Relaxed structures: amorphous SiO2/HfO2 with an oxide layer of 75% Na and 25% Ba

Each slab has the added oxide between SiO2 below and HfO2 above. Learned potentials melted, quenched and relaxed it. DFT then relaxed only its middle, for up to 12 steps.

A slab (Ba2Hf24Na6O101Si24), relaxed in r2SCAN:
157
Lattice="10.5 0 0 0 10.5 0 0 0 29" pbc="T T F"
O 7.074 5.351 5.492
O 8.519 3.264 5.563
O 4.987 6.878 5.652
O 9.658 9.838 5.684
O 0.181 1.954 5.832
O 0.359 4.674 5.844
O 5.812 2.971 5.931
O 2.232 6.563 5.922
O 10.15 7.222 5.855
O 7.643 7.976 5.933
O 3.707 4.437 5.967
Si 6.57 6.749 6.143
Si 7.146 3.866 6.161
Si 9.993 3.36 6.255
Si 3.713 6.039 6.315
Si 0.732 6.16 6.424
Si 9.18 8.419 6.36
Si 0.029 0.477 6.483
O 3.584 1.677 6.575
Si 4.358 3.107 6.664
O 1.559 10.446 6.692
Si 2.772 0.63 7.534
O 6.54 6.491 7.731
O 7.267 3.893 7.785
O 9.779 0.637 7.928
O 9.819 3.483 7.866
O 3.912 6.239 7.919
O 9.44 8.628 7.979
O 0.684 6.24 8.054
O 3.672 9.899 8.136
O 4.418 3.445 8.235
Si 8.556 4.02 8.74
Si 5.299 6.483 8.743
O 2.139 1.494 8.762
Si 9.726 9.904 9.004
O 8.817 5.601 9.063
O 5.233 7.997 9.324
Si 10.347 6.096 9.418
Si 4.523 9.43 9.42
O 5.568 0.166 9.627
O 0.676 10.048 9.72
Si 4.654 3.933 9.751
O 5.523 5.314 9.815
Si 1.31 1.003 10.055
O 8.387 3.092 10.074
O 8.633 9.94 10.203
O 0.301 2.222 10.31
O 0.379 4.864 10.356
O 0.068 7.402 10.358
O 5.525 2.785 10.484
O 3.328 4.252 10.602
O 3.584 9.349 10.726
Si 5.705 1.222 10.835
Si 9.445 2.48 11.139
O 2.118 0.845 11.45
O 7.106 1.061 11.539
O 2.28 6.525 11.6
Si 0.833 7.309 11.834
Si 8.3 10.445 11.762
Si 3.351 10.388 11.94
O 4.597 0.951 11.99
O 9.428 1.13 12.049
Si 0.272 4.729 11.967
Si 2.98 5.087 11.988
O 9.663 3.602 12.323
O 1.678 4.186 12.574
O 10.388 6.152 12.617
O 0.922 8.669 12.608
O 8.062 9.539 13.005
Na 0.939 1.788 13.09
Na 5.242 3.086 13.116
O 4.14 5.064 13.052
O 3.313 9.716 13.356
Hf 1.864 8.786 14.483
O 2.312 1.831 14.747
O 2.035 6.897 14.741
O 6.159 1.964 14.948
Na 2.327 4.161 14.923
Na 4.234 0.668 14.956
Na 9.367 4.896 15.06
Ba 4.564 6.642 15.263
O 0.581 10.079 15.337
Ba 7.941 0.01 15.534
O 7.209 4.297 15.784
O 3.413 9 15.862
Si 6.018 3.172 15.974
O 4.524 3.86 15.998
O 0.196 3.31 16.087
Hf 1.17 1.426 16.197
O 9.745 0.813 17.27
O 5.48 0.331 17.354
O 5.589 8.086 17.356
O 9.325 5.639 17.502
O 2.334 0.286 17.559
O 6.276 2.828 17.627
O 2.256 2.858 17.585
Na 0.474 9.464 17.623
O 2.254 5.389 17.654
Hf 4.095 9.433 17.658
Hf 7.633 4.517 17.84
O 5.68 5.445 17.797
Hf 0.457 4.062 17.965
Hf 3.929 4.173 18.02
O 8.947 3.196 18.432
O 0.524 7.766 18.845
Hf 5.798 7.011 19.046
O 3.735 7.936 19.048
Hf 5.727 1.306 19.06
O 7.659 7.884 19.065
Hf 9.466 1.351 19.155
Hf 2.313 1.461 19.214
Hf 2.175 6.687 19.242
Hf 9.299 6.832 19.232
O 4.135 2.645 19.282
O 0.633 2.644 19.385
O 4.092 0.106 19.603
O 7.564 0.597 19.558
O 7.561 5.402 19.646
O 0.591 0.166 19.694
O 0.489 5.359 19.682
O 3.935 5.409 19.673
O 2.289 1.354 21.308
O 5.794 1.35 21.307
O 9.292 1.353 21.311
O 2.289 6.604 21.309
O 5.794 6.601 21.304
O 9.295 6.602 21.305
O 2.292 4.075 21.504
O 5.792 4.073 21.497
O 9.293 4.074 21.506
O 2.291 9.326 21.506
O 5.793 9.322 21.5
O 9.291 9.325 21.501
Hf 0.543 5.19 21.793
Hf 4.042 5.189 21.788
Hf 7.543 5.188 21.787
Hf 0.54 10.44 21.793
Hf 4.043 10.438 21.79
Hf 7.542 10.44 21.791
Hf 2.292 2.602 22.893
Hf 5.792 2.603 22.89
Hf 9.291 2.602 22.897
Hf 2.291 7.853 22.894
Hf 5.793 7.851 22.89
Hf 9.291 7.851 22.89
O 0.542 1.308 23.268
O 4.042 1.306 23.262
O 7.543 1.307 23.267
O 4.043 3.748 23.316
O 0.542 3.75 23.32
O 7.538 3.75 23.317
O 0.54 6.557 23.267
O 4.044 6.555 23.263
O 7.543 6.557 23.26
O 0.539 9 23.318
O 4.043 8.997 23.317
O 7.541 8.999 23.318

A slab (Ba2Hf24Na6O101Si24), relaxed in r2SCAN:
157
Lattice="10.5 0 0 0 10.5 0 0 0 28" pbc="T T F"
O 1.726 0.815 5.264
O 8.563 4.352 5.318
O 8.873 7.211 5.397
O 9.904 9.843 5.385
O 4.494 1.259 5.463
O 7.326 1.817 5.588
O 9.898 2.016 5.622
O 2.766 3.223 5.645
Si 0.227 0.651 5.926
O 5.592 3.574 5.869
O 6.58 5.995 5.926
Si 2.967 1.622 5.956
Si 8.563 2.838 6.003
Si 8.208 5.837 5.974
Si 5.797 2.002 6.131
O 1.761 5.754 6.15
Si 9.53 8.482 6.213
Si 2.728 4.519 6.599
Si 5.654 4.928 6.735
O 0.451 7.987 6.767
O 4.114 5.325 6.86
Si 1.43 6.865 7.301
O 8.553 8.902 7.426
O 0.432 0.506 7.542
O 8.64 5.703 7.545
O 2.876 1.287 7.551
O 8.455 3.114 7.617
O 5.712 1.647 7.702
O 2.737 7.598 7.931
O 2.188 3.916 8.014
O 6.353 4.644 8.181
Si 7.969 4.474 8.391
Si 1.719 0.686 8.525
O 0.811 6.047 8.553
O 4.925 7.868 8.797
O 6.681 10.021 8.844
O 4.187 10.13 8.768
Si 5.446 0.584 8.908
Si 8.082 9.222 8.924
Si 3.398 8.674 8.961
O 1.908 9.651 9.035
Si 1.656 4.803 9.267
O 1.703 1.625 9.811
O 7.487 7.885 9.782
O 9.322 9.829 9.838
O 8.463 4.382 9.916
Si 5.842 7.745 10.072
O 0.569 4.051 10.181
O 2.918 5.288 10.161
O 5.274 1.415 10.299
Na 0.759 8.158 10.298
O 9.375 1.92 10.375
O 5.581 6.22 10.642
O 3.071 8.061 10.555
Si 9.646 3.496 10.711
O 4.928 3.819 11.046
Si 9.554 0.445 11.076
Si 4.28 5.293 11.065
Si 2.11 1.033 11.27
O 5.397 8.82 11.261
Si 4.654 2.301 11.54
O 3.204 10.395 11.46
O 0.624 0.448 11.749
Si 3.788 8.906 11.767
O 3.006 2.27 11.871
O 9.398 3.777 12.246
Ba 7.945 6.014 12.222
O 8.58 0.137 12.269
Na 7.764 2.183 12.535
O 3.902 5.739 12.578
O 5.492 1.931 12.862
O 3.617 8.631 13.3
O 0.04 7.249 13.446
O 6.097 7.07 13.515
O 5.863 4.492 13.833
Si 5.053 5.915 13.814
Na 2.232 6.97 13.865
Ba 6.276 9.688 13.866
Na 10.059 10.156 13.99
Na 10.306 3.979 14.263
O 8.793 5.718 14.713
Si 9.533 7.195 14.674
O 8.559 8.521 14.685
O 7.618 1.876 14.764
Hf 5.821 2.717 14.807
O 4.121 6.096 15.111
O 4.673 1.135 15.462
Na 3.143 8.875 16.026
O 9.69 0.1 16.328
O 4.476 3.57 16.315
O 9.943 7.261 16.278
O 1.973 0.316 16.364
O 9.595 3.507 16.381
O 1.909 3.573 16.371
O 2.014 6.871 16.378
O 7.029 3.671 16.453
O 7.143 10.446 16.527
Hf 8.465 1.756 16.691
Hf 3.189 1.864 16.701
Hf 3.152 5.253 16.686
O 7.299 7.08 16.654
Hf 8.449 5.268 16.75
Hf 8.52 8.886 16.811
O 4.858 8.828 17.538
Hf 0.692 0.068 17.92
Hf 5.832 0.03 18.021
Hf 0.537 3.556 17.967
Hf 5.786 3.623 18.027
O 4.71 5.515 17.969
Hf 0.789 7.17 17.952
Hf 5.904 7.186 18.046
O 4.669 1.726 18.131
O 9.976 5.385 18.061
O 9.984 1.8 18.177
O 9.966 8.846 18.194
O 2.002 1.893 18.448
O 7.214 1.87 18.37
O 1.998 5.288 18.449
O 1.952 8.841 18.444
O 7.206 5.241 18.47
O 7.229 8.864 18.524
O 0.83 0.085 20.101
O 6.079 0.086 20.107
O 0.833 3.585 20.1
O 6.082 3.585 20.106
O 0.831 7.087 20.102
O 6.08 7.088 20.107
O 3.358 0.086 20.301
O 8.607 0.087 20.304
O 3.361 3.586 20.3
O 8.61 3.587 20.304
O 3.359 7.086 20.3
O 8.608 7.089 20.304
Hf 2.247 1.837 20.584
Hf 7.496 1.837 20.592
Hf 2.248 5.334 20.585
Hf 7.498 5.337 20.59
Hf 2.246 8.836 20.585
Hf 7.494 8.838 20.594
Hf 4.83 0.086 21.691
Hf 10.083 0.086 21.688
Hf 4.833 3.585 21.691
Hf 10.085 3.586 21.688
Hf 4.831 7.085 21.691
Hf 10.084 7.087 21.688
O 0.878 1.837 22.056
O 3.686 1.837 22.114
O 6.127 1.836 22.064
O 8.938 1.837 22.117
O 0.879 5.334 22.056
O 3.687 5.336 22.115
O 6.128 5.335 22.061
O 8.939 5.339 22.116
O 0.878 8.837 22.059
O 3.686 8.836 22.113
O 6.126 8.836 22.066
O 8.939 8.838 22.117

A slab (Ba2Hf24Na6O101Si24), relaxed in r2SCAN:
157
Lattice="10.5 0 0 0 10.5 0 0 0 28" pbc="T T F"
O 9.453 1.031 5.042
O 0.976 9.902 5.034
O 2.692 1.472 5.054
O 9.105 8.671 5.241
O 3.424 9.337 5.227
O 3.265 4.152 5.277
O 4.354 6.725 5.3
O 8.498 3.562 5.424
Si 9.963 10.041 5.553
Si 2.359 10.477 5.649
O 0.69 3.065 5.672
O 5.934 4.643 5.712
Si 9.647 2.476 5.837
Si 2.338 2.895 5.805
O 8.193 6.123 5.767
Si 4.397 5.188 5.915
Si 4.208 8.184 6.047
Si 7.524 4.675 6.152
O 5.645 8.907 6.326
Si 8.807 7.499 6.374
O 10.143 7.243 7.237
O 9.979 10.101 7.176
O 2.252 0.192 7.281
O 9.347 2.107 7.4
O 2.799 2.696 7.361
O 3.351 7.867 7.4
O 7.481 0.161 7.527
O 3.961 5.355 7.483
O 7.769 8.031 7.481
Si 6.704 9.219 7.511
O 7.533 4.379 7.738
Si 9.003 0.622 7.957
Si 2.952 1.328 8.226
Si 3.072 6.487 8.236
O 1.5 6.109 8.369
O 4.458 0.77 8.489
Si 0.278 7.138 8.699
O 5.909 9.113 8.899
O 0.621 8.647 9.229
Si 7.339 4.131 9.285
O 9.388 0.364 9.481
O 6.519 2.746 9.501
Si 4.999 10.211 9.64
O 2.264 1.507 9.691
O 3.59 6.713 9.756
O 6.534 5.37 9.947
O 9.894 6.505 9.901
O 8.778 3.936 9.982
Si 10.263 9.673 10.176
O 3.905 9.334 10.474
O 5.942 0.478 10.727
Si 6.497 1.985 10.935
O 0.173 2.428 10.946
Si 3.992 7.738 10.981
O 9.147 8.807 10.958
Si 1.436 1.408 11.123
O 0.792 10.383 11.176
Si 9.237 3.059 11.259
Si 6.529 6.175 11.348
Si 9.422 7.231 11.293
O 5.6 7.491 11.257
O 8.025 1.966 11.521
O 8.009 6.641 11.756
O 5.49 2.746 11.911
Na 2.311 5.223 11.933
O 3.123 7.475 12.264
O 2.141 1.548 12.521
O 9.323 4.012 12.535
O 0.021 7.165 12.456
O 6.07 5.25 12.578
Na 3.092 9.909 12.778
Na 6.762 9.622 13.002
Si 5.426 3.821 13.139
O 3.96 4.151 13.583
O 1.161 4.688 13.737
Si 10.142 4.331 13.943
Na 0.231 0.735 13.97
O 4.781 9.953 14.169
O 6.475 3.342 14.274
O 8.358 0.592 14.38
Hf 10.118 7.369 14.416
O 8.288 8.177 14.393
Na 2.409 2.86 14.454
Na 7.141 6.096 14.529
O 9.274 5.53 14.614
O 9.892 2.955 14.815
Ba 3.22 6.283 14.868
Hf 7.999 2.363 15.073
O 0.022 9.266 15.248
O 5.427 7.477 15.826
Hf 8.437 9.605 15.809
O 0.904 6.829 15.856
Hf 4.777 9.394 15.957
O 2.892 8.72 16.267
O 6.621 10.366 16.394
O 7.146 5.006 16.816
O 1.748 0.743 16.934
O 7.861 2.01 16.945
O 2.393 4.601 16.891
O 7.835 7.97 17.039
Hf 1.193 9.249 17.117
Hf 6.246 6.602 17.426
Hf 0.837 5.733 17.575
O 9.567 9.919 17.553
O 4.606 10.445 17.838
O 9.875 4.402 17.951
Hf 6.352 1.016 18.148
O 0.063 7.614 18.178
O 4.574 2.481 18.288
O 4.806 5.693 18.315
Hf 3.013 0.998 18.518
Hf 8.037 4.434 18.535
Ba 10.109 1.705 18.581
Hf 3.44 4.298 18.602
Hf 8.788 8.373 18.708
O 1.831 9.869 19.048
O 2.025 2.724 19.122
O 2.026 5.876 19.103
O 7.561 6.376 19.081
O 7.299 9.915 19.09
O 7.257 2.715 19.166
O 3.328 1.008 20.764
O 8.578 1.008 20.765
O 3.327 4.502 20.762
O 8.577 4.504 20.766
O 3.326 8.007 20.759
O 8.575 8.005 20.764
O 0.799 1.011 20.96
O 6.049 1.003 20.953
O 0.798 4.506 20.958
O 6.049 4.5 20.958
O 0.798 8.007 20.96
O 6.048 8.002 20.956
Hf 1.917 2.759 21.248
Hf 7.167 2.752 21.246
Hf 1.912 6.256 21.243
Hf 7.163 6.252 21.247
Hf 1.914 9.758 21.246
Hf 7.165 9.753 21.246
Hf 4.581 1.002 22.347
Hf 4.578 4.5 22.347
Hf 4.576 8.001 22.345
Hf 9.826 8.005 22.35
Hf 9.83 1.007 22.351
Hf 9.829 4.505 22.351
O 3.286 2.756 22.723
O 8.535 2.756 22.723
O 3.282 6.257 22.715
O 8.532 6.259 22.722
O 3.284 9.753 22.719
O 8.533 9.756 22.722
O 5.728 2.749 22.772
O 0.478 2.758 22.776
O 0.474 6.255 22.772
O 5.723 6.25 22.771
O 0.475 9.757 22.771
O 5.725 9.752 22.769

A slab (Ba2Hf24Na6O101Si24), relaxed in r2SCAN:
157
Lattice="10.5 0 0 0 10.5 0 0 0 29" pbc="T T F"
O 9.097 1.572 5.452
O 8.231 4.339 5.541
O 7.171 6.848 5.543
O 8.261 9.441 5.598
O 0.413 10.182 5.842
Si 9.341 0.075 6.104
Si 8.939 3.014 6.244
O 5.529 4.785 6.213
Si 7.1 5.345 6.223
Si 7.196 8.347 6.23
O 5.653 8.899 6.248
O 3.192 10.084 6.193
O 5.599 0.946 6.427
O 2.897 3.779 6.666
O 10.487 3.394 6.755
Si 4.717 10.113 6.813
Si 1.708 10.411 6.825
O 1.726 1.472 7.264
O 7.702 2.66 7.268
Si 1.526 3.075 7.329
Si 4.393 4.19 7.271
Si 6.295 1.896 7.565
O 9.164 0.213 7.721
O 7.541 5.536 7.782
O 7.702 8.119 7.76
O 5.116 2.912 7.967
O 1.435 9.415 8.082
O 3.379 7.701 8.389
O 4.487 10.1 8.422
O 4.138 5.215 8.504
Si 7.386 6.855 8.726
O 6.744 0.899 8.756
O 1.603 3.578 8.862
Si 8.28 0.438 9.042
Si 4.282 6.635 9.195
O 5.848 6.997 9.225
Si 2.336 8.677 9.186
O 9.031 1.556 9.93
Na 8.469 4.258 9.872
O 8.092 9.607 9.938
O 8.262 6.513 9.989
O 1.309 7.761 10.012
Si 4.482 10.392 10.013
O 4.015 1.418 10.112
O 3.177 9.457 10.367
Si 1.205 3.803 10.45
O 3.583 6.501 10.696
O 1.099 5.387 10.791
O 10.29 3.248 10.985
O 5.742 10.068 11.009
Si 1.966 6.71 11.055
O 2.547 3.366 11.231
Si 3.737 2.3 11.435
Si 7.368 9.856 11.373
Si 9.234 1.92 11.567
O 5.133 3.095 11.659
Na 9.315 6.929 11.896
O 7.919 2.917 12.036
Na 5.575 5.668 11.998
O 8.306 0.489 12.084
O 7.515 8.536 12.27
O 3.023 1.229 12.465
O 1.697 7.278 12.513
O 0.145 1.385 12.576
Si 6.383 2.93 12.819
Si 1.613 0.974 13.262
O 5.899 1.518 13.476
O 5.506 7.329 13.525
O 1.51 9.841 13.504
Na 4.348 9.359 13.616
O 6.163 4.231 13.698
Si 7.006 7.82 13.686
Si 1.519 8.179 13.9
O 8.113 6.697 13.985
O 0.016 7.865 14.405
Ba 9.338 10.389 14.569
O 1.909 1.74 14.675
O 2.788 7.875 14.783
O 7.167 8.992 14.807
O 7.763 2.031 15.191
Ba 4.523 5.796 15.395
Hf 5.811 1.536 15.515
O 4.993 10.215 15.647
Hf 9.273 6.687 15.715
O 9.473 4.755 15.811
O 10.361 1.82 16.102
Si 1.462 1.949 16.266
O 4.877 3.077 16.322
Hf 8.809 3.021 16.43
Na 3.119 9.155 16.539
Hf 6.496 9.265 16.711
O 1.833 3.35 17.013
O 7.749 7.301 16.951
O 8.571 9.899 16.972
O 2.042 0.681 17.118
O 0.078 7.277 17.084
O 6.553 0.794 17.335
O 5.154 7.832 17.29
O 7.266 3.992 17.565
Hf 5.258 3.478 18.215
O 2.598 7.484 18.175
O 3.976 4.964 18.445
O 9.064 2.15 18.474
Hf 8.508 10.466 18.765
O 3.808 2.27 18.933
Hf 2.257 3.943 18.931
Hf 0.722 7.525 18.851
Hf 7.862 7.227 18.977
Hf 4.297 7.631 19.029
Hf 2.469 0.527 19.098
O 3.956 9.604 19.148
Na 5.473 0.637 19.189
O 9.027 5.649 19.153
O 9.357 8.674 19.209
O 6.84 9.263 19.157
Hf 8.26 3.782 19.275
O 1.3 2.254 19.605
O 6.528 2.621 19.633
O 1.234 5.629 19.553
O 6.214 6.164 19.572
O 1.242 9.473 19.556
O 2.533 0.575 21.209
O 7.785 0.583 21.215
O 2.535 4.079 21.21
O 7.785 4.073 21.215
O 2.535 7.577 21.214
O 7.784 7.577 21.214
O 0.006 0.577 21.404
O 5.257 0.579 21.404
O 0.007 4.079 21.406
O 5.257 4.076 21.408
O 0.006 7.578 21.408
O 5.258 7.577 21.409
Hf 1.121 2.328 21.69
Hf 6.375 2.327 21.701
Hf 1.123 5.828 21.696
Hf 6.372 5.826 21.698
Hf 1.122 9.328 21.694
Hf 6.372 9.329 21.696
Hf 3.785 0.576 22.794
Hf 9.038 0.577 22.799
Hf 3.785 4.075 22.796
Hf 9.038 4.076 22.799
Hf 3.786 7.576 22.797
Hf 9.037 7.577 22.798
O 2.491 2.328 23.164
O 4.933 2.325 23.223
O 7.742 2.33 23.178
O 10.186 2.326 23.219
O 2.491 5.828 23.171
O 4.933 5.826 23.222
O 7.742 5.829 23.171
O 10.184 5.827 23.222
O 2.491 9.331 23.169
O 4.932 9.327 23.22
O 7.742 9.331 23.169
O 10.184 9.327 23.222

A slab (Ba2Hf24Na6O101Si24), relaxed in r2SCAN:
157
Lattice="10.5 0 0 0 10.5 0 0 0 29" pbc="T T F"
O 8.393 4.509 5.336
O 8.244 7.063 5.326
O 7.973 9.884 5.411
O 0.347 5.81 5.548
O 7.394 2.097 5.678
O 5.726 4.216 5.811
O 3.001 4.612 5.84
Si 9.213 5.822 5.863
O 9.852 1.128 6.014
Si 7.237 3.66 6.115
Si 8.248 0.815 6.187
Si 8.273 8.459 6.168
O 0.649 3.451 6.258
O 4.195 2.248 6.447
Si 1.443 4.853 6.351
Si 4.308 3.884 6.535
O 9.821 8.393 6.604
Si 0.405 1.994 6.895
O 1.873 1.411 7.145
O 1.326 9.439 7.414
Si 3.43 1.327 7.535
O 9.158 5.789 7.489
O 7.431 8.527 7.583
O 3.8 10.243 7.64
O 7.784 0.582 7.741
O 7.485 3.846 7.728
O 1.698 5.361 7.881
Si 0.031 8.687 8.007
O 4.382 4.26 8.138
O 3.086 7.684 8.202
O 10.147 2.132 8.29
Si 2.68 9.255 8.262
Si 8.338 4.94 8.586
Si 7.905 9.722 8.622
Si 1.965 6.646 8.82
O 0.535 7.417 8.877
O 3.798 1.893 9.007
O 9.495 9.501 8.951
Na 5.75 7.472 9.423
Si 4.368 3.324 9.501
O 9.465 4.229 9.53
Si 9.892 2.692 9.731
O 7.577 5.904 9.656
O 2.258 9.636 9.769
O 7.018 9.679 9.962
O 5.805 3.212 10.268
O 2.227 6.161 10.294
O 8.711 1.855 10.412
O 0.729 2.613 10.634
O 3.325 3.826 10.613
O 4.548 7.055 11.135
Na 0.544 5.087 11.286
Si 7.837 6.139 11.36
Si 2.379 9.598 11.393
O 7.437 7.732 11.509
Si 3.099 6.776 11.59
Si 7.285 9.337 11.6
O 3.887 9.946 11.719
Si 6.196 3.542 11.833
O 1.395 0.305 11.933
Si 8.574 1.481 11.985
O 6.754 5.035 11.964
O 9.223 5.82 11.989
O 2.12 8.085 11.971
O 8.506 10.363 12.034
Si 0.986 1.859 12.082
Si 3.285 3.898 12.237
O 7.257 2.397 12.444
O 2.856 5.435 12.607
O 6.181 9.915 12.589
O 9.969 1.929 12.746
O 2.104 2.863 12.747
O 4.798 3.458 12.719
Si 4.633 9.8 13.176
O 4.597 8.409 13.995
O 4.131 0.489 14.083
O 7.866 7.811 14.538
Ba 9.276 5.735 14.958
Ba 5.913 1.811 15.127
Hf 6.174 8.079 15.312
Na 2.997 6.456 15.806
O 0.723 6.766 15.783
O 5.42 6.335 15.861
Na 8.944 9.408 15.96
Na 3.366 9.834 15.979
O 6.332 9.968 15.992
O 10.06 0.721 16.963
O 7.567 2.173 16.989
O 2.416 0.86 17.416
O 9.918 5.011 17.392
Na 1.076 3.076 17.454
O 7.132 7.818 17.576
O 2.073 8.393 17.569
O 4.655 8.361 17.626
O 4.719 4.469 17.659
O 5.109 1.275 17.757
O 2.238 5.392 17.847
Hf 5.663 6.344 17.837
Hf 0.667 6.641 17.767
O 9.958 8.441 17.823
Hf 5.947 9.904 18.045
Hf 0.953 10.065 17.962
Hf 6.201 3.113 18.223
O 7.167 5.046 18.21
Hf 8.888 1.411 18.48
O 7.742 10.104 18.889
Hf 8.94 4.51 19.114
Hf 8.47 8.079 19.134
Hf 3.45 1.236 19.176
O 10.116 2.877 19.167
Hf 3.372 4.564 19.247
O 2.344 2.885 19.324
Hf 3.245 8.296 19.335
O 10.198 0.107 19.445
O 7.633 2.822 19.468
O 9.646 6.408 19.548
O 4.528 6.515 19.528
O 2.242 10.089 19.634
O 4.84 2.966 19.713
O 4.836 10.003 19.753
O 1.651 7.156 19.925
O 7.067 7.485 20.644
O 9.374 8.459 20.972
O 8.96 4.405 21.188
O 3.723 4.789 21.275
Hf 10.148 10.319 21.349
O 3.74 1.409 21.434
O 6.354 1.407 21.384
O 9.061 1.511 21.412
O 6.251 4.854 21.393
O 3.79 8.259 21.399
O 0.969 4.881 21.617
Hf 0.299 6.878 21.6
Hf 5.231 3.135 21.77
Hf 5.337 6.669 21.8
O 1.041 1.223 21.942
Hf 10.399 3.08 21.877
O 1.062 8.826 22.148
Hf 5.138 10.348 22.113
Hf 7.912 8.09 22.472
O 5.936 8.617 22.602
Hf 7.823 4.782 22.796
O 9.216 6.515 22.808
Hf 7.691 1.469 22.948
Hf 2.517 4.884 22.92
O 8.651 9.99 22.911
Hf 2.616 1.605 23.081
Hf 2.757 8.231 23.057
O 3.864 3.205 23.311
O 6.584 3.221 23.279
O 3.942 6.497 23.319
O 6.785 6.456 23.298
O 9.06 3.139 23.43
O 1.487 6.64 23.361
O 1.386 3.214 23.483
O 3.318 10.186 23.506
O 6.074 0.526 23.688

A slab (Ba2Hf24Na6O101Si24), relaxed in r2SCAN:
157
Lattice="10.5 0 0 0 10.5 0 0 0 29" pbc="T T F"
O 4.413 2.258 5.441
O 3.94 5.146 5.492
O 2.058 3.404 5.63
O 4.41 7.723 5.746
O 5.436 10.142 5.833
O 2.868 0.084 5.902
O 1.858 6.798 5.901
O 9.622 7.086 5.949
Si 3.628 3.621 5.975
O 0.536 1.276 6.139
O 7.02 7.79 6.107
Si 4.308 0.776 6.19
Si 3.434 6.524 6.227
O 0.703 9.109 6.32
Si 5.616 8.594 6.396
O 10.113 3.799 6.471
Si 0.883 2.815 6.559
O 7.891 5.193 6.58
Si 0.564 7.515 6.577
Si 1.424 10.497 6.639
Si 8.194 6.815 6.701
Si 8.693 3.921 7.244
O 8.135 2.381 7.292
O 3.928 3.719 7.564
O 4.317 1.161 7.782
O 3.536 6.479 7.837
O 5.439 8.671 8.013
O 1.507 2.741 8.076
O 0.491 7.145 8.174
O 1.609 0.13 8.26
O 6.822 0.281 8.31
O 8.406 7.182 8.281
Si 4.563 2.6 8.519
Si 7.302 1.797 8.576
O 6.127 2.892 8.616
O 8.848 4.271 8.805
Si 1.221 1.483 9.063
Si 9.74 7.282 9.22
Si 6.03 9.64 9.164
Si 3.204 6.58 9.428
O 10.217 1.558 9.499
O 6.819 5.76 9.711
O 4.664 10.245 9.835
O 2.757 5.09 9.909
O 4.04 2.818 10.009
O 9.772 8.707 9.96
O 7.883 1.795 10.138
Si 8.241 5.048 10.125
O 4.601 6.984 10.13
O 2.134 7.566 10.185
O 9.539 6.115 10.334
O 6.887 8.971 10.34
O 2.222 1.171 10.367
Si 3.538 0.284 10.856
Si 9.375 1.678 10.892
Si 3.515 4.064 10.931
Si 5.724 6.083 10.852
Na 0.65 4.672 11.357
O 7.908 4.343 11.475
O 4.932 4.777 11.465
Si 9.727 9.135 11.528
O 9.477 0.22 11.635
O 2.945 9.55 11.704
Na 6.334 2.809 11.813
Si 2.143 8.121 11.754
O 4.477 1.082 11.936
O 9.984 2.732 11.894
Si 6.908 8.507 11.904
O 6.326 7.002 12.049
O 2.585 3.702 12.129
O 0.612 8.618 12.17
O 8.467 8.484 12.33
O 6.039 9.51 12.82
Na 1.438 1.91 12.926
O 2.682 7.187 12.908
Si 5.202 0.35 13.222
Na 8.783 4.544 13.434
Na 3.737 4.806 13.756
O 6.157 1.485 13.868
O 4.069 0.161 14.342
O 9.396 6.283 14.634
O 0.618 0.526 15.117
O 2.818 2.782 15.058
O 5.513 3.843 15.131
Ba 2.307 8.885 15.064
Hf 4.703 1.94 15.459
Ba 8.239 0.539 15.738
Hf 1.677 1.691 16.205
Hf 9.293 6.721 16.408
O 5.827 0.778 16.632
O 3.218 0.687 16.872
Hf 6.17 4.352 16.911
Na 2.435 5.068 16.938
O 8.618 8.539 16.976
O 7.67 2.924 17.075
O 7.709 5.763 17.205
O 0.617 6.551 17.192
O 0.689 2.976 17.291
O 4.666 2.945 17.444
O 2.812 8.125 17.541
O 4.74 5.741 17.625
Hf 4.752 0.629 18.3
O 8.169 0.411 18.35
O 5.178 9.267 18.537
Hf 4.464 7.451 18.73
Hf 1.231 7.729 18.702
O 0.19 9.417 18.665
Hf 8.798 9.148 18.86
Hf 7.956 2.374 18.96
O 6.487 4.178 19.111
O 2.429 4.346 19.111
O 9.339 4.275 19.122
Hf 0.606 3.399 19.195
Hf 7.892 5.678 19.233
Hf 4.208 3.577 19.294
O 3.246 1.783 19.488
O 9.512 7.069 19.457
O 6.113 1.636 19.578
O 6.351 6.929 19.621
O 9.881 1.835 19.653
O 2.794 6.938 19.711
O 1.031 3.025 21.248
O 4.532 3.023 21.246
O 8.033 3.023 21.246
O 1.031 8.276 21.256
O 4.531 8.274 21.251
O 8.036 8.273 21.254
O 1.034 0.498 21.445
O 4.534 0.497 21.443
O 8.037 0.496 21.446
O 1.034 5.75 21.448
O 4.532 5.749 21.447
O 8.035 5.748 21.446
Hf 2.784 1.612 21.731
Hf 6.286 1.611 21.73
Hf 9.785 1.612 21.733
Hf 2.783 6.864 21.739
Hf 6.285 6.861 21.737
Hf 9.784 6.864 21.74
Hf 1.033 4.276 22.834
Hf 4.533 4.274 22.832
Hf 8.034 4.274 22.832
Hf 1.034 9.528 22.838
Hf 4.534 9.527 22.835
Hf 8.036 9.526 22.837
O 2.786 2.981 23.202
O 6.284 2.982 23.2
O 9.781 2.98 23.205
O 2.789 8.233 23.211
O 6.281 8.233 23.206
O 9.782 8.231 23.214
O 2.783 0.174 23.259
O 6.285 0.174 23.258
O 9.786 0.173 23.262
O 2.782 5.422 23.262
O 6.284 5.422 23.26
O 9.784 5.421 23.262
